Relaxed surfaces of BaP2N4 (P6322)

Miller indices refer to the conventional cell with roughly a = 5.0 Å, c = 8.4 Å. A slab's termination, or an adsorbate's site, needn't be the most stable one. Unless it was free, the lattice is the bulk crystal's, which may come from another functional.

A (0001) slab (8 Ba, 32 N and 16 P atoms), relaxed in r2SCAN+rVV10:
56
Lattice="4.9988 0 0 0 8.6582 0 0 0 32.755" pbc="T T F"
Ba 4.689 0.319 7.73
N 2.157 0.99 8.102
P 2.386 1.448 9.581
N 4.01 1.819 9.825
N 3.964 7.084 9.808
P 4.956 5.87 10.042
N 4.407 4.434 10.106
N 1.489 2.671 10.224
N 1.471 6.186 10.176
P 4.941 2.904 10.534
N 2.168 0.177 10.68
P 2.561 7.307 10.699
Ba 4.895 0.146 12.088
N 4.697 2.955 12.159
N 2.931 6.861 12.217
Ba 2.33 4.235 12.255
P 4.877 2.865 13.777
P 2.546 7.127 13.801
N 0.956 6.846 14.039
N 0.906 1.649 14.066
N 2.941 8.651 14.2
N 3.409 2.601 14.398
N 0.485 4.234 14.37
N 3.468 6.068 14.622
P 2.357 1.416 14.732
P 0.057 5.727 14.819
Ba 4.86 8.567 16.244
N 2.125 1.452 16.34
N 0.375 5.781 16.415
Ba 2.638 4.238 16.511
P 2.443 1.398 17.936
P 0.142 5.745 18.023
N 4.03 1.739 18.133
N 4.089 6.93 18.357
N 2.014 8.563 18.385
N 4.557 4.322 18.555
N 1.544 2.517 18.716
N 1.594 5.978 18.689
P 4.952 2.798 18.954
P 2.621 7.194 18.978
N 4.567 2.532 20.538
Ba 0.169 8.564 20.5
N 2.802 7.284 20.596
Ba 2.604 4.476 20.667
P 4.937 2.978 22.057
N 0.332 4.506 22.076
P 2.557 7.233 22.221
N 1.01 7 22.531
N 3.091 0.105 22.649
N 1.028 1.857 22.579
P 2.542 1.541 22.713
N 3.534 2.755 22.947
N 3.489 6.148 22.93
P 0.113 5.777 23.174
N 0.343 5.319 24.653
Ba 2.809 4.648 25.025

A (10-11) slab (12 Ba, 48 N and 24 P atoms), relaxed in r2SCAN+rVV10:
84
Lattice="4.9988 0 0 0 19.0378 0 0 0 27.3665" pbc="T T F"
N 0.751 4.65 8.211
Ba 4.802 2.242 8.373
N 3.63 13.975 8.372
N 2.267 1.099 8.494
Ba 2.473 11.534 8.759
P 1.962 5.105 9.008
P 4.861 14.401 9.154
N 4.17 18.336 9.233
N 2.404 6.576 9.305
P 4.922 9.41 9.427
P 2.702 18.893 9.436
N 0.196 15.869 9.674
N 2.812 4.056 9.945
N 1.503 9.1 9.912
N 2.808 1.449 10.02
N 0.84 13.405 9.975
N 4.696 10.96 10.121
N 1.672 17.918 10.128
P 0.117 17.411 10.165
P 2.462 7.898 10.311
N 4.007 8.369 10.408
Ba 4.71 5.815 10.843
P 2.348 2.824 10.886
Ba 2.589 15.293 10.888
P 0.155 12.25 10.967
N 0.765 2.789 11.221
N 3.848 12.932 11.654
N 4.577 17.462 11.704
N 2.048 7.189 11.763
N 1.325 11.854 12.021
N 3.266 2.659 12.203
P 4.851 2.904 12.577
Ba 0.043 9.444 12.66
P 2.671 12.465 12.681
Ba 2.374 19.03 12.689
N 4.977 4.38 13.216
N 1.553 16.399 13.17
P 0.02 16.932 13.201
P 2.486 7.279 13.312
N 2.315 13.855 13.484
N 4.046 6.847 13.561
N 0.322 1.806 13.683
N 3.28 11.325 13.683
N 4.046 15.803 13.806
N 2.315 8.795 13.883
P 2.486 15.371 14.054
P 0.02 5.718 14.166
N 1.553 6.251 14.197
N 4.977 18.27 14.15
Ba 2.374 3.62 14.677
P 2.671 10.186 14.685
Ba 0.043 13.206 14.707
P 4.851 0.709 14.789
N 3.266 0.954 15.164
N 1.325 10.797 15.346
N 2.048 15.461 15.604
N 4.577 5.189 15.662
N 3.848 9.718 15.712
N 0.765 0.823 16.146
P 0.155 10.4 16.4
P 2.348 0.789 16.48
Ba 2.589 7.357 16.479
Ba 4.71 16.835 16.523
N 4.007 14.281 16.959
P 2.462 14.753 17.055
N 1.672 4.732 17.239
P 0.117 5.239 17.201
N 4.696 11.69 17.245
N 2.808 2.164 17.347
N 0.84 9.245 17.392
N 2.812 18.594 17.421
N 1.503 13.55 17.454
N 0.196 6.781 17.693
P 2.702 3.758 17.93
P 4.922 13.24 17.94
N 4.17 4.314 18.134
N 2.404 16.074 18.062
P 4.861 8.249 18.212
P 1.962 17.545 18.358
Ba 2.473 11.116 18.607
N 2.267 2.514 18.872
Ba 4.802 1.37 18.994
N 3.63 8.675 18.994
N 0.751 18.001 19.156

A (20-21) slab (10 Ba, 40 N and 20 P atoms), relaxed in r2SCAN+rVV10 with the first 26 atoms held:
70
Lattice="4.9988 0 0 2.4994 17.499 0 0 0 25.8186" pbc="T T F"
N 6.527 15.773 11.046
Ba 2.499 9.197 11.103
N 3.47 2.62 11.159
P 4.999 15.233 11.154
N 5.556 11.25 11.627
N 0.971 2.381 12.095
P 4.999 7.267 12.099
N 1.528 6.727 12.208
Ba 2.499 13.304 12.151
P 2.499 2.803 12.449
N 4.999 8.84 12.501
N 4.441 15.357 12.675
N 2.499 4.376 12.85
P 4.999 10.412 12.902
N 4.028 6.488 13.143
Ba 2.499 17.411 13.2
P 2.499 5.948 13.252
N 3.47 10.834 13.256
N 3.057 1.965 13.724
Ba 4.999 4.019 14.248
N 5.97 10.595 14.192
P 4.999 15.481 14.197
N 6.527 14.941 14.305
P 2.499 11.017 14.546
N 4.999 17.054 14.598
N 1.942 6.072 14.773
N 3.397 3.306 7.837
N 4.041 8.021 8.116
Ba 5.069 14.534 8.063
P 2.555 8.487 8.222
N 2.104 9.956 8.315
N 6.995 16.279 8.4
P 4.618 3.9 8.514
N 4.925 5.456 8.599
P 2.575 11.599 8.596
Ba 2.515 0.983 8.816
N 1.544 7.397 8.753
P 4.965 7.018 8.994
N 6.171 12.256 9.168
N 0.564 3.142 9.588
N 3.607 11.445 9.915
P 2.471 16.507 9.891
Ba 2.346 5.076 10.066
N 4.06 16.092 10.136
N 4.97 0.645 10.281
P 5.034 12.094 10.325
N 4.496 7.132 10.552
N 4.802 13.67 10.733
P 4.994 2.159 10.803
P 2.478 1.153 15
N 2.531 12.546 15.043
N 4.032 14.669 15.229
N 0.942 1.607 15.266
Ba 4.857 8.076 15.284
P 2.469 14.177 15.434
N 3.071 10.022 15.745
N 3.446 1.428 16.247
P 2.218 6.137 16.385
Ba 5.021 12.233 16.578
P 5.031 1.553 16.653
N 3.286 5.01 16.816
N 2.642 7.668 16.751
P 2.162 9.205 16.813
N 6.928 14.271 16.92
N 5.752 5.858 17.052
N 5.248 3.173 17.173
P 4.765 4.633 17.167
N 5.901 9.759 17.452
Ba 5.366 16.516 17.495
N 0.392 0.385 17.646

A (10-11) slab (20 Ba, 80 N and 40 P atoms), relaxed in r2SCAN+rVV10 with the first 54 atoms held:
140
Lattice="4.9988 0 0 0 19.0378 0 0 0 35.0774" pbc="T T F"
N 2.499 8.781 14.005
N 0 18.3 14.005
P 0 5.795 14.1
N 1.528 6.346 14.113
P 2.499 15.314 14.1
N 4.028 15.865 14.113
Ba 2.499 3.694 14.647
Ba 0 13.213 14.647
P 0 0.708 14.742
P 2.499 10.226 14.742
N 3.47 1.041 15.181
N 0.971 10.56 15.181
N 4.441 5.581 15.611
N 1.942 15.1 15.611
N 0.971 0.602 16.041
N 3.47 10.121 16.041
P 2.499 0.936 16.479
P 0 10.455 16.479
Ba 2.499 7.469 16.575
Ba 0 16.988 16.575
N 1.528 4.816 17.109
P 0 5.367 17.122
N 4.028 14.335 17.109
P 2.499 14.886 17.122
N 2.499 2.381 17.217
N 0 11.9 17.217
N 0.557 9.356 17.539
N 3.057 18.875 17.539
N 0 6.812 17.86
N 2.499 16.331 17.86
P 2.499 3.826 17.955
N 4.028 4.377 17.969
P 0 13.345 17.955
N 1.528 13.896 17.969
Ba 0 1.725 18.503
Ba 2.499 11.244 18.503
P 0 8.258 18.598
P 2.499 17.776 18.598
N 3.47 8.591 19.037
N 0.971 18.11 19.037
N 1.942 3.612 19.466
N 4.441 13.131 19.466
N 0.971 8.152 19.896
N 3.47 17.671 19.896
P 2.499 8.486 20.335
P 0 18.005 20.335
Ba 0 5.5 20.43
Ba 2.499 15.019 20.43
N 4.028 2.848 20.964
P 2.499 3.399 20.978
N 1.528 12.366 20.964
P 0 12.917 20.978
N 0 0.412 21.073
N 2.499 9.931 21.073
N 0.853 4.546 8.184
N 3.573 13.939 8.343
Ba 4.791 2.18 8.398
N 2.237 1.022 8.57
Ba 2.465 11.484 8.664
P 2.038 5.006 9.015
P 4.821 14.351 9.104
P 4.886 9.394 9.335
N 4.073 18.203 9.321
N 2.415 6.464 9.425
P 2.635 18.819 9.528
N 0.217 15.813 9.578
N 1.496 9.049 9.665
N 2.943 3.956 9.902
N 0.807 13.343 9.898
N 2.824 1.369 10.084
N 4.658 10.903 10.12
P 0.061 17.294 10.214
P 2.444 7.913 10.252
N 4 8.342 10.318
N 1.574 17.907 10.27
Ba 4.778 5.797 10.8
P 2.445 2.792 10.911
P 0.148 12.202 10.915
Ba 2.529 15.231 10.861
N 0.867 2.875 11.238
N 3.886 12.891 11.678
N 4.486 17.139 11.734
N 1.937 7.446 11.751
N 1.345 11.814 11.938
N 3.385 2.626 12.212
P 4.962 2.909 12.6
Ba 0.029 9.428 12.641
P 2.652 12.441 12.646
Ba 2.491 18.981 12.781
N 0.036 4.349 13.32
N 4.021 6.78 13.279
P 2.49 7.334 13.261
N 1.556 16.365 13.28
P 0.013 16.862 13.26
N 2.302 13.881 13.356
N 0.516 1.805 13.663
N 3.141 11.351 13.746
N 3.141 7.361 21.331
N 0.516 16.908 21.415
N 2.302 4.832 21.721
P 0.013 1.851 21.818
N 1.556 2.347 21.797
P 2.49 11.378 21.816
N 4.021 11.933 21.799
N 0.036 14.363 21.758
Ba 2.491 18.769 22.296
P 2.652 6.271 22.431
Ba 0.029 9.285 22.436
P 4.962 15.803 22.477
N 3.385 16.087 22.865
N 1.345 6.899 23.139
N 4.486 1.574 23.343
N 1.937 11.267 23.326
N 3.886 5.821 23.4
N 0.867 15.838 23.84
Ba 2.529 3.482 24.217
P 0.148 6.51 24.163
P 2.445 15.921 24.167
Ba 4.778 12.916 24.277
N 1.574 0.806 24.807
N 4 10.371 24.759
P 2.444 10.8 24.825
P 0.061 1.419 24.863
N 4.658 7.81 24.957
N 2.824 17.343 24.993
N 0.807 5.37 25.18
N 2.943 14.757 25.176
N 1.496 9.664 25.413
N 0.217 2.899 25.499
P 2.635 18.932 25.549
P 4.886 9.319 25.742
N 2.415 12.249 25.652
N 4.073 0.509 25.756
P 4.821 4.362 25.973
P 2.038 13.707 26.062
Ba 2.465 7.228 26.414
N 2.237 17.69 26.507
N 3.573 4.773 26.735
Ba 4.791 16.532 26.679
N 0.853 14.167 26.894

A (10-13) slab (10 Ba, 40 N and 20 P atoms), relaxed in r2SCAN+rVV10 with the first 26 atoms held:
70
Lattice="4.9988 0 0 2.4994 15.5093 0 0 0 27.5227" pbc="T T F"
N 4.441 8.259 11.713
N 2.499 11.834 11.911
N 3.47 0.1 11.977
Ba 4.999 3.475 12.305
P 4.999 0.172 12.524
N 1.528 6.851 12.633
P 2.499 5.571 12.875
P 4.999 7.322 12.918
N 3.057 14.201 12.896
N 4.028 6.042 13.16
P 2.499 12.721 13.269
Ba 2.499 9.417 13.488
N 5.97 12.793 13.816
N 4.999 1.059 13.882
N 1.942 4.634 14.08
N 4.999 8.209 14.277
N 3.47 11.984 14.344
Ba 4.999 15.36 14.671
P 4.999 12.056 14.89
N 4.028 3.226 14.999
P 4.999 1.946 15.241
P 2.499 3.697 15.284
N 5.556 10.576 15.263
N 1.528 2.417 15.527
P 4.999 9.096 15.636
Ba 4.999 5.792 15.854
N 6.484 14.152 8.003
P 4.864 14.673 8.099
P 2.443 13.08 8.603
N 3.986 13.302 8.614
Ba 4.912 1.287 8.721
N 3.508 4.282 8.982
N 5.305 6.32 8.977
P 5 4.846 9.147
N 4.306 9.388 9.198
N 2.469 0.145 9.441
N 6.847 11.838 9.354
N 1.002 3.642 9.552
Ba 2.714 7.192 9.651
P 2.531 3.773 10.182
N 4.03 10.605 10.305
P 5.008 9.293 10.639
P 2.439 10.959 10.586
N 3.059 2.331 10.674
N 1.569 9.618 10.819
P 2.488 0.842 10.916
Ba 5 13.113 11.183
N 0.931 0.863 11.381
N 2.54 4.761 11.437
N 3.472 9.193 16.17
N 5.066 13.035 16.157
N 4.429 0.981 16.391
N 2.502 4.549 16.672
N 5.969 8.313 16.668
P 2.494 8.482 17.295
N 4.047 15.115 17.348
Ba 2.404 11.71 17.482
N 3.134 6.959 17.551
P 5.017 13.818 17.601
P 0.025 0.113 17.675
N 6.54 14.345 17.838
P 2.548 5.535 17.942
Ba 2.528 2.017 18.489
N 0.998 5.635 18.504
N 4.68 12.628 18.588
N 2.437 9.265 18.669
N 4.998 1.121 18.908
N 3.523 4.798 19.07
Ba 4.957 8.485 19.25
P 5.073 4.683 19.433

A (10-12) slab (16 Ba, 64 N and 32 P atoms), relaxed in r2SCAN+rVV10 with the first 44 atoms held:
112
Lattice="9.9976 0 0 0 12.1174 0 0 0 27.9148" pbc="T T F"
N 0.971 1.764 12.105
N 5.97 1.764 12.105
N 1.528 7.822 12.105
N 6.527 7.822 12.105
P 0 8.341 12.293
P 4.999 8.341 12.293
Ba 0 4.448 12.443
Ba 4.999 4.448 12.443
Ba 2.499 10.507 12.443
Ba 7.498 10.507 12.443
P 2.499 6.615 12.593
P 7.498 6.615 12.593
N 3.47 1.074 12.781
N 8.469 1.074 12.781
N 4.028 7.133 12.781
N 9.027 7.133 12.781
P 0 1.251 13.303
P 4.999 1.251 13.303
N 0 9.476 13.453
N 4.999 9.476 13.453
N 1.942 5.931 13.957
N 6.941 5.931 13.957
N 0.557 11.99 13.957
N 5.556 11.99 13.957
N 0 2.386 14.462
N 4.999 2.386 14.462
P 0 10.611 14.612
P 4.999 10.611 14.612
N 4.028 4.729 15.134
N 9.027 4.729 15.134
N 3.47 10.788 15.134
N 8.469 10.788 15.134
P 2.499 5.247 15.322
P 7.498 5.247 15.322
Ba 2.499 1.355 15.472
Ba 7.498 1.355 15.472
Ba 0 7.414 15.472
Ba 4.999 7.414 15.472
P 0 3.521 15.622
P 4.999 3.521 15.622
N 1.528 4.039 15.809
N 6.527 4.039 15.809
N 0.971 10.098 15.809
N 5.97 10.098 15.809
N 5.473 6.127 7.883
N 2.267 0.343 8.057
N 4.897 8.911 8.286
N 0.017 8.422 8.483
P 0.043 5.021 8.731
Ba 2.682 7.583 8.713
Ba 7.426 7.68 8.769
P 5.042 5.051 8.853
Ba 4.681 1.633 9.047
N 3.487 4.698 9.053
N 8.494 4.848 9.074
Ba 0.18 1.53 9.197
N 9.23 11.048 9.275
P 2.553 11.503 9.266
N 4.183 11.18 9.426
P 0.167 9.592 9.521
P 5 9.799 9.567
N 1.719 10.122 9.592
P 7.737 11.326 9.641
N 6.655 10.219 9.734
N 5.979 4.068 9.754
N 0.961 4.234 9.807
N 7.445 0.638 10.232
P 2.526 4.324 10.309
P 7.506 4.357 10.305
N 2.326 0.32 10.598
N 3.022 2.876 10.843
N 4.509 9.028 10.918
N 8.094 3.004 10.961
N 9.508 9.141 10.974
N 7.477 5.5 11.406
N 2.559 5.423 11.464
P 2.478 1.543 11.606
P 7.498 1.648 11.589
P 2.499 10.214 16.325
P 7.477 10.319 16.309
N 2.479 6.361 16.509
N 7.558 6.439 16.45
N 4.509 2.721 16.941
N 9.507 2.834 16.997
N 3.095 8.858 16.954
N 8.021 8.986 17.072
N 7.324 11.542 17.317
P 2.507 7.505 17.609
P 7.525 7.538 17.606
N 2.446 11.224 17.683
N 5.96 7.628 18.108
N 1.657 1.643 18.18
N 0.98 7.794 18.161
P 2.738 0.536 18.274
N 6.718 1.74 18.323
P 0.001 2.063 18.348
P 5.166 2.27 18.394
N 9.182 0.682 18.489
P 7.552 0.359 18.649
N 4.231 0.814 18.64
Ba 5.179 10.332 18.718
N 3.495 7.014 18.841
N 8.486 7.164 18.862
Ba 9.68 10.229 18.868
Ba 2.427 4.182 19.146
P 0.043 6.811 19.062
Ba 7.681 4.279 19.202
P 5.042 6.841 19.184
N 5.016 3.44 19.432
N 9.896 2.951 19.629
N 7.266 11.519 19.857
N 0.474 5.735 20.031

A (11-22) slab (10 Ba, 40 N and 20 P atoms), relaxed in r2SCAN+rVV10:
70
Lattice="8.6582 0 0 0 9.8416 0 0 0 26.0603" pbc="T T F"
P 2.355 8.214 8.03
N 0.389 2.588 8.091
Ba 8.062 0.127 8.358
P 1.726 3.238 8.421
N 2.137 4.795 8.445
N 2.807 9.69 8.405
Ba 4.991 4.301 8.451
N 6.054 1.838 8.609
N 5.978 6.744 8.936
N 2.945 2.45 9.089
N 8.534 5.979 9.239
N 2.173 7.297 9.341
P 1.438 5.833 9.515
P 2.929 0.91 9.658
P 7.19 6.521 9.932
P 5.719 1.584 10.12
N 4.338 0.744 10.442
N 1.651 0.622 10.63
N 7.436 7.997 10.654
N 6.945 0.733 10.838
Ba 4.34 7.845 10.85
Ba 8.545 3.057 10.89
N 5.73 3.013 10.963
N 1.64 5.275 11.054
N 6.866 5.406 11.126
N 4.266 5.107 11.474
P 5.715 4.453 11.731
P 7.245 9.246 11.689
P 1.425 0.276 12.202
P 2.812 5.205 12.178
N 8.654 9.382 12.472
N 6.039 8.959 12.749
N 2.612 9.214 12.842
N 1.369 1.668 13.03
Ba 4.329 1.668 13.03
N 2.757 6.589 13.03
Ba 8.58 6.589 13.03
N 2.612 3.964 13.218
N 6.039 4.219 13.311
N 8.654 3.796 13.588
P 1.425 3.06 13.858
P 2.812 7.973 13.883
P 5.715 8.725 14.329
P 7.245 3.932 14.371
N 4.266 8.072 14.586
N 6.866 7.772 14.934
N 1.64 7.903 15.007
N 5.73 0.324 15.098
Ba 8.545 0.28 15.17
N 6.945 2.603 15.223
Ba 4.34 5.334 15.21
N 1.651 2.714 15.43
N 7.436 5.181 15.406
N 4.338 2.592 15.618
P 5.719 1.753 15.94
P 7.19 6.657 16.128
P 2.929 2.427 16.402
P 1.438 7.345 16.546
N 2.173 5.882 16.719
N 8.534 7.199 16.821
N 2.945 0.887 16.972
N 5.978 6.434 17.125
N 6.054 1.498 17.452
P 1.726 0.098 17.639
N 2.137 8.384 17.616
Ba 4.991 8.878 17.609
Ba 8.062 3.209 17.702
N 2.807 3.488 17.655
N 0.389 0.749 17.969
P 2.355 4.964 18.03

A (10-12) slab (24 Ba, 96 N and 48 P atoms), relaxed in r2SCAN+rVV10 with the first 60 atoms held:
168
Lattice="9.9976 0 0 0 12.1174 0 0 0 33.9721" pbc="T T F"
N 1.942 5.931 13.957
N 6.941 5.931 13.957
N 0.557 11.99 13.957
N 5.556 11.99 13.957
N 0 2.386 14.462
N 4.999 2.386 14.462
P 0 10.611 14.612
P 4.999 10.611 14.612
N 4.028 4.729 15.134
N 9.027 4.729 15.134
N 3.47 10.788 15.134
N 8.469 10.788 15.134
P 2.499 5.247 15.322
P 7.498 5.247 15.322
Ba 2.499 1.355 15.472
Ba 7.498 1.355 15.472
Ba 0 7.414 15.472
Ba 4.999 7.414 15.472
P 0 3.521 15.622
P 4.999 3.521 15.622
N 1.528 4.039 15.809
N 6.527 4.039 15.809
N 0.971 10.098 15.809
N 5.97 10.098 15.809
P 2.499 10.275 16.331
P 7.498 10.275 16.331
N 2.499 6.383 16.481
N 7.498 6.383 16.481
N 4.441 2.838 16.986
N 9.44 2.838 16.986
N 3.057 8.896 16.986
N 8.056 8.896 16.986
N 2.499 11.41 17.491
N 7.498 11.41 17.491
P 2.499 7.518 17.641
P 7.498 7.518 17.641
N 1.528 1.636 18.163
N 6.527 1.636 18.163
N 0.971 7.695 18.163
N 5.97 7.695 18.163
P 0 2.154 18.351
P 4.999 2.154 18.351
Ba 2.499 4.32 18.5
Ba 7.498 4.32 18.5
Ba 0 10.379 18.5
Ba 4.999 10.379 18.5
P 2.499 0.428 18.65
P 7.498 0.428 18.65
N 4.028 0.946 18.838
N 9.027 0.946 18.838
N 3.47 7.005 18.838
N 8.469 7.005 18.838
P 0 7.182 19.36
P 4.999 7.182 19.36
N 0 3.289 19.51
N 4.999 3.289 19.51
N 0.557 5.803 20.015
N 5.556 5.803 20.015
N 1.942 11.862 20.015
N 6.941 11.862 20.015
N 5.394 6.284 8.044
N 2.356 0.435 8.196
N 4.909 9.161 8.303
N 9.982 8.45 8.518
Ba 2.755 7.662 8.7
P 0.053 5.056 8.77
P 5.007 5.102 8.907
Ba 7.389 7.762 8.9
Ba 4.728 1.661 8.959
N 3.469 4.67 9.042
N 8.498 4.871 9.086
Ba 0.18 1.597 9.243
N 9.212 11.073 9.318
P 2.525 11.572 9.407
P 0.167 9.635 9.539
N 1.724 10.135 9.551
N 5.978 4.091 9.73
P 4.99 9.913 9.672
N 4.142 11.285 9.729
P 7.74 11.39 9.73
N 0.954 4.272 9.859
N 6.64 10.313 9.928
N 7.487 0.788 10.105
P 2.537 4.275 10.318
P 7.49 4.415 10.313
N 2.041 0.254 10.763
N 3 2.785 10.765
N 4.509 8.941 10.898
N 9.553 9.18 11.009
N 8.038 3.105 11.079
N 7.41 5.631 11.335
N 2.653 5.319 11.522
P 7.48 1.669 11.551
P 2.415 1.54 11.655
N 1.523 7.702 12.011
N 5.949 1.707 12.061
N 0.965 1.966 12.212
N 6.556 7.897 12.191
P 0.044 8.32 12.28
P 5.011 8.329 12.301
Ba 2.509 10.382 12.422
Ba 5.057 4.388 12.489
Ba 9.994 4.515 12.508
P 2.535 6.572 12.57
P 7.497 6.666 12.586
Ba 7.524 10.397 12.637
N 8.477 1.016 12.671
N 3.457 1.081 12.808
N 4.05 7.115 12.791
N 9.026 7.15 12.782
P 4.989 1.237 13.291
P 9.984 1.264 13.293
N 0.056 9.404 13.517
N 4.979 9.481 13.454
N 4.979 8.312 20.518
N 0.056 8.389 20.455
P 4.989 4.438 20.681
P 9.984 4.411 20.679
N 3.457 4.595 21.164
N 9.026 10.643 21.191
N 4.05 10.678 21.181
N 8.477 4.66 21.302
Ba 7.524 7.396 21.335
P 7.497 11.126 21.386
P 2.535 11.221 21.402
Ba 9.994 1.161 21.465
Ba 5.057 1.288 21.483
Ba 2.509 7.411 21.55
P 0.044 9.473 21.692
P 5.011 9.464 21.671
N 0.965 3.71 21.76
N 6.556 9.896 21.781
N 5.949 3.969 21.911
N 1.523 10.091 21.961
P 2.415 4.136 22.317
N 2.653 0.357 22.45
P 7.48 4.006 22.421
N 7.41 0.045 22.637
N 8.038 2.57 22.893
N 9.553 8.613 22.963
N 4.509 8.852 23.074
N 3 2.891 23.207
N 2.041 5.421 23.209
P 7.49 1.26 23.659
P 2.537 1.401 23.654
N 7.487 4.887 23.867
N 6.64 7.48 24.044
N 0.954 1.403 24.113
N 5.978 1.585 24.242
P 7.74 6.403 24.242
N 4.142 6.507 24.243
P 4.99 7.88 24.3
N 1.724 7.658 24.421
P 0.167 8.158 24.433
P 2.525 6.221 24.565
Ba 0.18 4.078 24.729
N 9.212 6.72 24.654
N 8.498 0.804 24.886
N 3.469 1.006 24.93
Ba 4.728 4.015 25.013
P 5.007 0.573 25.065
Ba 7.389 10.031 25.072
P 0.053 0.619 25.203
Ba 2.755 10.131 25.272
N 9.982 9.343 25.454
N 4.909 8.632 25.669
N 2.356 5.241 25.776
N 5.394 11.509 25.928

A (11-22) slab (16 Ba, 64 N and 32 P atoms), relaxed in r2SCAN+rVV10 with the first 38 atoms held:
112
Lattice="8.6582 0 0 0 9.8416 0 0 0 32.5192" pbc="T T F"
N 2.647 3.987 13.27
N 6.011 3.987 13.27
N 0 3.777 13.627
P 1.443 3.066 13.854
P 2.886 7.987 13.854
P 7.215 3.922 14.359
P 5.772 8.843 14.359
N 4.329 8.132 14.587
N 1.682 7.922 14.943
N 6.976 7.922 14.943
Ba 0 0.399 15.183
N 5.772 0.399 15.183
Ba 4.329 5.32 15.183
N 7.215 5.32 15.183
N 1.682 2.718 15.423
N 6.976 2.718 15.423
N 4.329 2.508 15.78
P 5.772 1.797 16.007
P 7.215 6.717 16.007
P 2.886 2.652 16.512
P 1.443 7.573 16.512
N 0 6.862 16.74
N 2.647 6.652 17.096
N 6.011 6.652 17.096
Ba 0 4.05 17.336
N 2.886 4.05 17.336
N 1.443 8.971 17.336
Ba 4.329 8.971 17.336
N 2.647 1.448 17.576
N 6.011 1.448 17.576
N 0 1.238 17.932
P 1.443 0.527 18.16
P 2.886 5.448 18.16
P 7.215 1.383 18.665
P 5.772 6.304 18.665
N 4.329 5.593 18.893
N 1.682 5.383 19.249
N 6.976 5.383 19.249
N 0.362 2.582 8.14
P 2.38 8.174 8.055
Ba 8.089 0.083 8.378
P 1.711 3.225 8.438
Ba 4.99 4.27 8.39
N 2.83 9.656 8.407
N 6.026 1.748 8.538
N 2.127 4.781 8.474
N 2.953 2.423 9.044
N 5.991 6.684 8.986
N 8.538 5.954 9.318
N 2.183 7.282 9.382
P 2.943 0.896 9.644
P 1.449 5.818 9.557
P 7.194 6.511 10
P 5.734 1.569 10.076
N 4.352 0.746 10.435
N 1.663 0.627 10.617
N 7.44 8 10.708
N 6.972 0.751 10.81
N 5.757 3.048 10.813
Ba 8.557 3.052 10.93
Ba 4.391 7.839 10.865
N 1.666 5.261 11.093
N 6.882 5.44 11.251
N 4.285 5.06 11.468
P 5.734 4.408 11.716
P 7.266 9.285 11.705
P 1.46 0.284 12.193
P 2.854 5.197 12.191
N 0.018 9.43 12.488
N 6.052 9.09 12.78
N 2.655 9.208 12.804
N 1.451 1.682 13.021
Ba 4.349 1.676 13.04
N 2.867 6.586 13.039
Ba 8.654 6.622 13.023
Ba 4.325 2.747 19.496
N 7.196 2.783 19.48
Ba 0.02 7.694 19.479
N 5.78 7.688 19.498
N 6.984 0.162 19.715
N 1.723 0.279 19.74
N 4.348 9.781 20.032
P 7.183 4.173 20.328
P 5.789 9.086 20.327
P 2.937 0.085 20.814
P 1.405 4.962 20.803
N 8.614 4.31 21.051
N 2.552 3.929 21.269
N 5.996 4.109 21.427
Ba 4.228 6.318 21.589
Ba 0.062 1.53 21.654
N 1.428 6.322 21.707
N 2.643 8.619 21.709
N 3.111 1.369 21.811
N 5.992 8.742 21.902
N 0.023 8.624 22.084
P 1.405 7.801 22.443
P 2.865 2.859 22.519
P 7.272 8.474 22.875
P 5.778 3.551 22.962
N 6.512 2.088 23.137
N 4.209 3.416 23.201
N 1.662 2.685 23.533
N 7.282 6.946 23.475
N 6.456 4.589 24.045
N 1.697 7.621 23.981
Ba 0.66 5.099 24.129
P 6.041 6.145 24.081
Ba 3.76 9.287 24.141
N 7.159 9.555 24.112
N 4.691 6.787 24.379
P 6.71 1.195 24.464
